Relaxed crystal structures

Pb3Se2S (P-3m1), relaxed in r2SCAN+rVV10:
{"group": "P-3m1", "cell": {"a": 4.294, "c": 10.52}, "sites": [["S", "1a", 0, 0, 0], ["Pb", "2d", "2/3", "1/3", 0.1584], ["Se", "2d", "1/3", "2/3", 0.3293], ["Pb", "1b", 0, 0, 0.5]]}

Ge3Se2S (Pnma), relaxed in r2SCAN+rVV10:
{"group": "Pnma", "cell": {"a": 10.863, "b": 11.196, "c": 4.509}, "sites": [["Ge", "4c", 0.1255, 0.25, 0.1048], ["Ge", "8d", 0.1249, 0.5903, 0.1262], ["S", "4c", 0.8439, 0.25, 0.5174], ["Se", "8d", 0.8536, 0.583, 0.5098]]}

Sn3Se2S (Pnma), relaxed in r2SCAN+rVV10:
{"group": "Pnma", "cell": {"a": 11.439, "b": 12.204, "c": 4.531}, "sites": [["Sn", "4c", 0.1203, 0.25, 0.1054], ["Sn", "8d", 0.1179, 0.5892, 0.1262], ["S", "4c", 0.847, 0.25, 0.4921], ["Se", "8d", 0.8552, 0.5832, 0.4833]]}

Pb3Se2S (P63/mmc), relaxed in r2SCAN+rVV10:
{"group": "P6_3/mmc", "cell": {"a": 4.249, "c": 21.631}, "sites": [["Pb", "2a", 0, 0, 0], ["Pb", "4f", "1/3", "2/3", 0.1683], ["Se", "4f", "1/3", "2/3", 0.5841], ["S", "2b", 0, 0, 0.25]]}

Ge3Se2S (P-3m1), relaxed in r2SCAN+rVV10:
{"group": "P-3m1", "cell": {"a": 3.708, "c": 23.025}, "sites": [["Ge", "2d", "2/3", "1/3", 0.043], ["S", "2c", 0, 0, 0.0948], ["Se", "2d", "1/3", "2/3", 0.2292], ["Ge", "2d", "2/3", "1/3", 0.2878], ["Ge", "2c", 0, 0, 0.3719], ["Se", "2d", "1/3", "2/3", 0.4307]]}

Ge3TeSe2 (Pnma), relaxed in r2SCAN+rVV10:
{"group": "Pnma", "cell": {"a": 11.324, "b": 11.709, "c": 4.593}, "sites": [["Ge", "4c", 0.1292, 0.25, 0.1215], ["Ge", "8d", 0.1268, 0.5722, 0.091], ["Te", "4c", 0.8653, 0.25, 0.5153], ["Se", "8d", 0.8475, 0.5841, 0.52]]}

Ge3TeSe2 (Pnma), relaxed in r2SCAN+rVV10:
{"group": "Pnma", "cell": {"a": 33.56, "b": 3.916, "c": 4.616}, "sites": [["Ge", "4c", 0.0397, 0.25, 0.1186], ["Se", "4c", 0.0478, 0.75, 0.4812], ["Se", "4c", 0.1133, 0.25, 0.9819], ["Ge", "4c", 0.1213, 0.75, 0.6195], ["Ge", "4c", 0.207, 0.25, 0.4194], ["Te", "4c", 0.2121, 0.75, 1.0116]]}

GeTe (Pnma), relaxed in r2SCAN+rVV10:
{"group": "Pnma", "cell": {"a": 11.817, "b": 4.14, "c": 4.636}, "sites": [["Ge", "4c", 0.1299, 0.25, 0.0945], ["Te", "4c", 0.858, 0.25, 0.5074]]}

Ta3WSe2 (P4mm), relaxed in r2SCAN:
{"group": "P4mm", "cell": {"a": 3.346, "c": 10.293}, "sites": [["Se", "1a", 0, 0, 0.142], ["Ta", "1b", 0.5, 0.5, 0.2614], ["Ta", "1a", 0, 0, 0.4201], ["W", "1b", 0.5, 0.5, 0.5664], ["Ta", "1a", 0, 0, 0.7174], ["Se", "1b", 0.5, 0.5, 0.839]]}
